Relaxed structures from a DFT study of Pt on Si's site at the 30° Shockley partial in Si (Fd-3m)

They can include metastable forms and reference structures, such as a clean host or a free molecule. Learned potentials proposed many of the starting structures, and made any amorphous part.

The defect in the dipole's cell (PtSi575), relaxed in r2SCAN:
576
Lattice="20.5541 -18.8822 0.9265 19.5229 18.8822 -0.7957 0 0 15.3992" pbc="T T T"
Si 11.987 6.648 -0.26
Si 12.003 9.028 -0.296
Si 27.557 9.825 -0.28
Si 25.38 6.67 -0.18
Si 25.355 9.019 -0.193
Si 14.241 9.81 -0.189
Si 14.263 12.178 -0.174
Si 16.554 3.524 -0.085
Si 23.226 3.527 -0.072
Si 16.503 5.882 -0.149
Si 23.171 5.88 -0.127
Si 18.727 6.664 -0.122
Si 18.708 9.022 -0.137
Si 20.93 9.806 -0.135
Si 20.939 12.164 -0.106
Si 16.504 12.955 -0.113
Si 23.157 12.951 -0.134
Si 23.192 15.308 -0.067
Si 21.019 2.736 -0.045
Si 16.561 15.315 -0.041
Si 18.802 16.11 -0.018
Si 12.379 -0.412 0.137
Si 18.915 -0.403 0.081
Si 14.552 0.387 0.064
Si 21.12 0.382 0.063
Si 12.421 -2.779 0.257
Si 25.76 -2.748 0.259
Si 28.093 -6.66 0.418
Si 10.284 -6.034 0.424
Si 10.281 -3.726 0.429
Si 30.332 -3.444 0.449
Si 8.044 -6.725 0.548
Si 30.328 -5.835 0.514
Si 5.875 -2.769 0.669
Si 32.602 -2.716 0.831
Si 5.949 -0.387 0.851
Si 3.785 0.419 0.945
Si 39.551 -0.403 1.064
Si 37.36 0.4 1.116
Si 4.059 2.777 1.174
Si 32.82 -0.375 1.279
Si 6.33 3.535 1.254
Si 6.371 5.9 1.337
Si 33.112 3.608 1.426
Si 33.128 5.946 1.468
Si 8.623 6.649 1.533
Si 30.904 2.872 1.647
Si 28.695 6.716 1.6
Si 28.671 9.055 1.615
Si 10.871 9.84 1.596
Si 9.185 -0.624 1.715
Si 10.952 2.692 1.685
Si 13.14 5.877 1.688
Si 26.501 5.894 1.733
Si 15.365 9.027 1.744
Si 24.252 9.799 1.746
Si 13.177 3.514 1.765
Si 26.546 3.54 1.786
Si 19.843 5.877 1.812
Si 15.372 6.664 1.762
Si 22.06 6.662 1.8
Si 22.037 9.016 1.786
Si 17.595 9.809 1.787
Si 24.252 12.149 1.772
Si 17.609 12.17 1.814
Si 19.838 12.956 1.829
Si 28.829 -0.38 1.944
Si 24.478 0.386 1.942
Si 17.682 2.737 1.865
Si 24.349 2.74 1.852
Si 19.898 3.521 1.87
Si 19.887 15.314 1.9
Si 22.112 16.111 1.883
Si 15.596 -0.401 2.037
Si 22.273 -0.406 1.98
Si 11.247 0.366 2.036
Si 17.804 0.383 2.006
Si 17.962 -16.113 2.088
Si 20.188 -15.316 2.071
Si 20.234 -12.96 2.139
Si 18.024 -9.026 2.148
Si 20.177 -3.54 2.112
Si 15.722 -2.753 2.117
Si 22.395 -2.759 2.124
Si 15.816 -12.157 2.188
Si 22.463 -12.173 2.177
Si 15.808 -9.809 2.202
Si 22.477 -9.818 2.225
Si 18.011 -6.673 2.165
Si 24.707 -6.679 2.24
Si 13.564 -5.904 2.227
Si 20.229 -5.893 2.171
Si 13.524 -3.552 2.183
Si 26.903 -3.53 2.226
Si 11.365 -9.065 2.321
Si 24.71 -9.04 2.278
Si 26.94 -5.893 2.314
Si 9.168 -2.884 2.322
Si 29.127 -2.706 2.305
Si 30.889 0.613 2.261
Si 29.19 -9.851 2.43
Si 11.369 -6.727 2.359
Si 31.452 -6.659 2.473
Si 6.94 -5.955 2.494
Si 6.959 -3.615 2.543
Si 33.702 -5.905 2.667
Si 33.746 -3.539 2.739
Si 7.257 0.368 2.699
Si 36.014 -2.772 2.817
Si 2.715 -0.402 2.861
Si 0.525 0.403 2.909
Si 36.289 -0.417 3.035
Si 34.123 0.382 3.127
Si 7.478 2.708 3.158
Si 34.195 2.763 3.301
Si 32.018 6.715 3.411
Si 9.75 3.433 3.541
Si 29.787 3.713 3.539
Si 9.755 5.825 3.487
Si 29.78 6.022 3.536
Si 11.997 9.03 3.542
Si 11.991 6.649 3.585
Si 27.577 9.81 3.576
Si 14.319 2.733 3.731
Si 27.65 2.765 3.712
Si 16.497 5.88 3.704
Si 23.181 5.878 3.722
Si 18.723 6.663 3.729
Si 25.391 6.671 3.668
Si 18.71 9.021 3.713
Si 25.365 9.022 3.66
Si 14.236 9.813 3.655
Si 20.932 9.807 3.715
Si 14.256 12.184 3.679
Si 20.945 12.166 3.742
Si 16.498 12.957 3.742
Si 23.167 12.953 3.714
Si 27.694 0.397 3.841
Si 21.027 2.734 3.804
Si 16.546 3.521 3.769
Si 23.234 3.523 3.776
Si 16.549 15.317 3.818
Si 23.214 15.312 3.779
Si 18.788 16.111 3.839
Si 18.958 -0.41 3.923
Si 25.522 -0.405 3.916
Si 14.439 0.383 3.947
Si 21.161 0.379 3.903
Si 21.272 -16.11 3.991
Si 16.878 -15.314 4.036
Si 23.509 -15.304 4.036
Si 16.843 -3.538 4.041
Si 19.058 -2.768 4.033
Si 12.226 -0.43 4.045
Si 16.908 -12.959 4.096
Si 23.562 -12.935 4.116
Si 19.126 -12.171 4.068
Si 19.113 -9.816 4.071
Si 14.661 -9.027 4.115
Si 21.336 -9.037 4.147
Si 14.681 -6.679 4.14
Si 21.339 -6.684 4.107
Si 16.892 -5.886 4.086
Si 23.569 -5.907 4.148
Si 23.523 -3.552 4.073
Si 12.414 -2.776 4.117
Si 25.743 -2.753 4.113
Si 25.809 -12.18 4.182
Si 12.471 -9.836 4.214
Si 25.807 -9.816 4.232
Si 28.064 -9.04 4.331
Si 28.091 -6.662 4.266
Si 10.241 -5.915 4.284
Si 10.223 -3.554 4.295
Si 30.344 -3.454 4.293
Si 8.042 -6.725 4.401
Si 30.331 -5.842 4.358
Si 5.917 -2.788 4.511
Si 6.13 -0.425 4.637
Si 32.629 -2.734 4.661
Si 3.923 0.4 4.745
Si 30.932 0.608 4.717
Si 32.986 -0.403 5.027
Si 39.492 -0.401 4.955
Si 37.297 0.399 5.018
Si 4.082 2.766 5.008
Si 6.347 3.524 5.084
Si 33.126 3.609 5.247
Si 6.387 5.892 5.174
Si 33.128 5.944 5.312
Si 30.927 2.86 5.37
Si 8.634 6.647 5.373
Si 10.881 9.844 5.438
Si 10.923 2.68 5.549
Si 13.13 5.868 5.539
Si 28.692 6.719 5.501
Si 28.681 9.057 5.498
Si 13.16 3.5 5.619
Si 26.538 3.541 5.638
Si 26.496 5.895 5.591
Si 15.364 6.659 5.612
Si 22.062 6.661 5.646
Si 15.359 9.023 5.589
Si 22.037 9.015 5.635
Si 17.592 9.805 5.634
Si 24.251 9.797 5.597
Si 24.248 12.147 5.627
Si 28.985 -0.363 5.693
Si 17.686 2.738 5.711
Si 24.341 2.736 5.711
Si 19.901 3.522 5.717
Si 19.846 5.877 5.659
Si 17.613 12.165 5.66
Si 19.842 12.955 5.675
Si 19.895 15.314 5.743
Si 22.122 16.114 5.722
Si 15.632 -0.404 5.845
Si 17.83 0.383 5.825
Si 24.44 0.379 5.837
Si 17.95 -16.114 5.948
Si 20.177 -15.317 5.928
Si 17.918 -9.022 5.94
Si 22.244 -0.419 5.861
Si 20.22 -12.961 5.991
Si 15.81 -12.157 6.031
Si 15.736 -9.813 6.026
Si 17.994 -6.675 6.009
Si 20.232 -5.948 6.049
Si 13.531 -3.557 6.034
Si 20.176 -3.575 5.974
Si 15.729 -2.757 5.963
Si 22.386 -2.777 5.98
Si 11.089 0.348 5.986
Si 22.436 -12.146 6.056
Si 22.376 -9.766 6.138
Si 24.713 -6.677 6.089
Si 13.571 -5.909 6.074
Si 26.917 -3.518 6.071
Si 29.153 -2.694 6.14
Si 11.38 -9.069 6.161
Si 24.657 -9.034 6.162
Si 11.374 -6.732 6.163
Si 26.949 -5.884 6.161
Si 29.208 -9.852 6.266
Si 31.45 -6.656 6.324
Si 6.934 -5.958 6.35
Si 9.142 -2.872 6.301
Si 6.941 -3.62 6.422
Si 33.695 -5.897 6.524
Si 33.734 -3.528 6.605
Si 35.996 -2.761 6.677
Si 2.777 -0.397 6.657
Si 0.585 0.409 6.718
Si 7.091 0.398 6.652
Si 36.154 -0.395 6.932
Si 9.141 -0.62 6.959
Si 33.946 0.424 7.04
Si 7.449 2.727 7.028
Si 34.158 2.787 7.159
Si 9.749 5.831 7.34
Si 32.025 6.715 7.262
Si 9.734 3.443 7.397
Si 29.847 3.54 7.376
Si 29.826 5.902 7.38
Si 11.988 6.65 7.435
Si 11.999 9.03 7.389
Si 27.563 9.825 7.429
Si 25.38 6.668 7.521
Si 25.359 9.018 7.512
Si 14.238 9.81 7.502
Si 14.262 12.179 7.523
Si 27.845 0.41 7.633
Si 14.332 2.734 7.577
Si 27.656 2.757 7.555
Si 16.553 3.527 7.616
Si 23.226 3.524 7.628
Si 16.502 5.885 7.552
Si 23.171 5.878 7.574
Si 18.727 6.665 7.578
Si 18.708 9.023 7.563
Si 20.931 9.806 7.565
Si 20.939 12.164 7.594
Si 16.504 12.956 7.585
Si 23.158 12.952 7.566
Si 23.192 15.31 7.633
Si 25.63 -0.411 7.735
Si 21.019 2.732 7.654
Si 16.562 15.316 7.657
Si 18.802 16.113 7.681
Si 21.289 -16.101 7.834
Si 19.109 -9.757 7.764
Si 12.379 -0.412 7.838
Si 18.917 -0.412 7.781
Si 14.552 0.387 7.766
Si 21.119 0.376 7.763
Si 16.861 -15.308 7.889
Si 23.529 -15.308 7.866
Si 16.905 -12.947 7.945
Si 19.126 -12.133 7.903
Si 16.89 -5.895 7.942
Si 23.522 -3.568 7.922
Si 16.837 -3.543 7.897
Si 19.051 -2.77 7.877
Si 23.582 -12.945 7.954
Si 25.829 -12.187 8.019
Si 14.697 -9.033 7.996
Si 21.367 -6.809 7.962
Si 14.677 -6.684 7.997
Si 23.573 -5.946 8.008
Si 12.421 -2.78 7.96
Si 25.753 -2.766 7.959
Si 12.484 -9.821 8.085
Si 25.855 -9.82 8.06
Pt 21.327 -9.143 8.134
Si 28.094 -6.659 8.115
Si 10.285 -6.035 8.127
Si 10.282 -3.727 8.131
Si 30.332 -3.442 8.148
Si 28.094 -9.04 8.162
Si 30.329 -5.834 8.211
Si 8.045 -6.726 8.25
Si 5.876 -2.769 8.368
Si 32.602 -2.714 8.53
Si 5.95 -0.387 8.549
Si 3.787 0.419 8.641
Si 39.552 -0.399 8.763
Si 37.364 0.412 8.814
Si 4.064 2.775 8.866
Si 6.335 3.535 8.95
Si 32.823 -0.372 8.98
Si 6.382 5.899 9.032
Si 33.116 3.612 9.126
Si 33.134 5.951 9.168
Si 8.632 6.65 9.229
Si 30.908 2.877 9.347
Si 28.697 6.716 9.302
Si 28.683 9.054 9.324
Si 10.885 9.842 9.287
Si 9.185 -0.624 9.415
Si 10.951 2.694 9.384
Si 13.138 5.879 9.386
Si 26.502 5.893 9.434
Si 15.36 9.029 9.441
Si 24.251 9.8 9.446
Si 13.175 3.516 9.464
Si 26.546 3.539 9.486
Si 19.843 5.876 9.511
Si 15.37 6.666 9.461
Si 22.059 6.661 9.5
Si 22.036 9.015 9.486
Si 17.591 9.81 9.485
Si 24.252 12.15 9.472
Si 17.608 12.171 9.513
Si 19.837 12.957 9.527
Si 28.833 -0.375 9.644
Si 24.478 0.382 9.641
Si 17.681 2.736 9.563
Si 24.349 2.737 9.552
Si 19.898 3.52 9.569
Si 19.887 15.315 9.599
Si 22.111 16.115 9.582
Si 15.596 -0.404 9.739
Si 22.274 -0.413 9.678
Si 11.246 0.367 9.735
Si 17.804 0.381 9.702
Si 17.971 -16.096 9.785
Si 20.195 -15.279 9.763
Si 20.253 -12.908 9.821
Si 18.085 -9.028 9.81
Si 20.192 -3.57 9.797
Si 15.725 -2.757 9.821
Si 22.4 -2.769 9.823
Si 15.823 -12.153 9.887
Si 22.487 -12.116 9.868
Si 15.848 -9.807 9.891
Si 18.016 -6.682 9.861
Si 24.738 -6.681 9.95
Si 13.568 -5.907 9.932
Si 20.247 -5.946 9.869
Si 13.525 -3.554 9.886
Si 26.912 -3.524 9.927
Si 22.667 -9.731 9.953
Si 11.382 -9.066 10.038
Si 24.861 -9.034 10.042
Si 26.96 -5.883 10.018
Si 9.168 -2.884 10.023
Si 29.134 -2.699 10.004
Si 30.893 0.618 9.96
Si 29.212 -9.85 10.119
Si 11.372 -6.727 10.062
Si 31.456 -6.657 10.17
Si 6.94 -5.954 10.195
Si 6.959 -3.615 10.243
Si 33.705 -5.902 10.365
Si 33.749 -3.536 10.438
Si 7.257 0.368 10.398
Si 36.016 -2.767 10.515
Si 2.714 -0.397 10.558
Si 0.525 0.415 10.604
Si 36.293 -0.41 10.732
Si 34.128 0.388 10.826
Si 7.479 2.708 10.857
Si 34.202 2.77 11
Si 32.028 6.718 11.113
Si 9.749 3.434 11.241
Si 29.792 3.719 11.239
Si 9.757 5.826 11.187
Si 29.787 6.027 11.237
Si 11.999 9.031 11.243
Si 11.992 6.65 11.285
Si 27.577 9.81 11.277
Si 14.318 2.734 11.43
Si 27.654 2.769 11.413
Si 16.496 5.88 11.402
Si 23.181 5.878 11.421
Si 18.721 6.663 11.428
Si 25.391 6.672 11.367
Si 18.705 9.021 11.412
Si 25.364 9.023 11.36
Si 14.236 9.814 11.355
Si 20.928 9.808 11.413
Si 14.256 12.185 11.379
Si 20.944 12.167 11.441
Si 16.498 12.958 11.441
Si 23.165 12.954 11.413
Si 27.699 0.402 11.541
Si 21.027 2.734 11.501
Si 16.545 3.521 11.467
Si 23.234 3.523 11.475
Si 16.55 15.319 11.516
Si 23.213 15.314 11.477
Si 18.789 16.114 11.537
Si 18.962 -0.415 11.612
Si 25.527 -0.4 11.616
Si 14.439 0.384 11.646
Si 21.163 0.379 11.6
Si 21.275 -16.094 11.683
Si 16.886 -15.305 11.734
Si 23.519 -15.304 11.721
Si 16.85 -3.547 11.742
Si 19.064 -2.776 11.717
Si 12.225 -0.429 11.745
Si 16.925 -12.949 11.794
Si 23.581 -12.94 11.799
Si 19.146 -12.158 11.764
Si 19.18 -9.804 11.756
Si 14.729 -9.03 11.832
Si 21.414 -9.034 11.832
Si 14.695 -6.683 11.841
Si 21.366 -6.685 11.818
Si 16.906 -5.898 11.79
Si 23.589 -5.9 11.847
Si 23.532 -3.546 11.774
Si 12.414 -2.775 11.817
Si 25.751 -2.747 11.813
Si 25.833 -12.185 11.881
Si 12.518 -9.834 11.924
Si 25.934 -9.823 11.962
Si 28.147 -9.037 12.048
Si 28.11 -6.658 11.971
Si 10.242 -5.915 11.984
Si 10.223 -3.554 11.995
Si 30.351 -3.448 11.993
Si 8.042 -6.725 12.101
Si 30.343 -5.836 12.06
Si 5.915 -2.787 12.21
Si 6.129 -0.424 12.337
Si 32.634 -2.73 12.36
Si 3.922 0.401 12.444
Si 30.937 0.613 12.416
Si 32.99 -0.399 12.725
Si 39.494 -0.398 12.65
Si 37.3 0.403 12.718
Si 4.083 2.766 12.705
Si 6.349 3.52 12.786
Si 33.135 3.616 12.946
Si 6.392 5.886 12.878
Si 33.142 5.953 13.012
Si 30.934 2.866 13.068
Si 8.639 6.645 13.078
Si 10.922 2.682 13.25
Si 13.128 5.869 13.24
Si 28.695 6.722 13.2
Si 28.687 9.058 13.194
Si 10.901 9.843 13.154
Si 13.159 3.501 13.319
Si 26.541 3.546 13.337
Si 26.498 5.898 13.29
Si 15.363 6.658 13.313
Si 22.061 6.661 13.344
Si 15.357 9.023 13.291
Si 22.033 9.015 13.333
Si 17.59 9.805 13.335
Si 24.247 9.798 13.293
Si 24.246 12.147 13.325
Si 28.99 -0.357 13.394
Si 17.687 2.735 13.406
Si 24.345 2.742 13.41
Si 19.901 3.522 13.415
Si 19.845 5.877 13.358
Si 17.612 12.166 13.36
Si 19.841 12.955 13.374
Si 19.895 15.314 13.441
Si 22.122 16.114 13.423
Si 15.633 -0.405 13.542
Si 17.831 0.379 13.518
Si 24.445 0.389 13.536
Si 17.955 -16.109 13.646
Si 20.183 -15.308 13.626
Si 22.25 -0.406 13.559
Si 20.239 -12.951 13.689
Si 15.83 -12.151 13.732
Si 22.471 -12.167 13.729
Si 18.056 -9.025 13.693
Si 18.019 -6.674 13.718
Si 20.236 -5.893 13.726
Si 13.534 -3.559 13.732
Si 20.179 -3.542 13.666
Si 15.732 -2.759 13.66
Si 22.395 -2.758 13.677
Si 11.088 0.349 13.686
Si 15.835 -9.803 13.751
Si 22.501 -9.812 13.776
Si 24.737 -9.033 13.827
Si 24.725 -6.671 13.789
Si 13.575 -5.911 13.771
Si 26.923 -3.511 13.772
Si 29.159 -2.689 13.839
Si 11.389 -9.068 13.854
Si 11.377 -6.732 13.861
Si 26.958 -5.878 13.861
Si 29.239 -9.854 13.991
Si 31.454 -6.655 14.028
Si 6.932 -5.957 14.048
Si 9.14 -2.871 14
Si 6.94 -3.619 14.121
Si 33.698 -5.896 14.226
Si 33.735 -3.527 14.305
Si 35.997 -2.762 14.377
Si 2.778 -0.397 14.357
Si 0.584 0.405 14.417
Si 7.089 0.396 14.354
Si 36.154 -0.397 14.63
Si 9.139 -0.62 14.659
Si 33.946 0.423 14.74
Si 7.447 2.725 14.732
Si 34.158 2.785 14.859
Si 9.747 5.829 15.045
Si 32.028 6.716 14.959
Si 9.733 3.441 15.1
Si 29.85 3.544 15.074
Si 29.829 5.905 15.078
Si 27.85 0.418 15.333
Si 14.332 2.734 15.275
Si 27.66 2.764 15.254
Si 25.638 -0.398 15.434
Si 21.288 -16.109 15.532
Si 16.861 -15.314 15.59
Si 23.529 -15.318 15.567
Si 16.908 -12.956 15.648
Si 23.582 -12.96 15.649
Si 19.131 -12.17 15.621
Si 19.146 -9.813 15.628
Si 16.893 -5.894 15.64
Si 16.84 -3.54 15.595
Si 23.534 -3.538 15.621
Si 19.049 -2.754 15.577
Si 25.825 -12.191 15.72
Si 14.706 -9.033 15.685
Si 21.37 -9.031 15.689
Si 14.681 -6.684 15.694
Si 21.357 -6.676 15.659
Si 23.584 -5.896 15.693
Si 12.49 -9.819 15.775
Si 25.848 -9.822 15.765
Si 28.089 -9.041 15.871
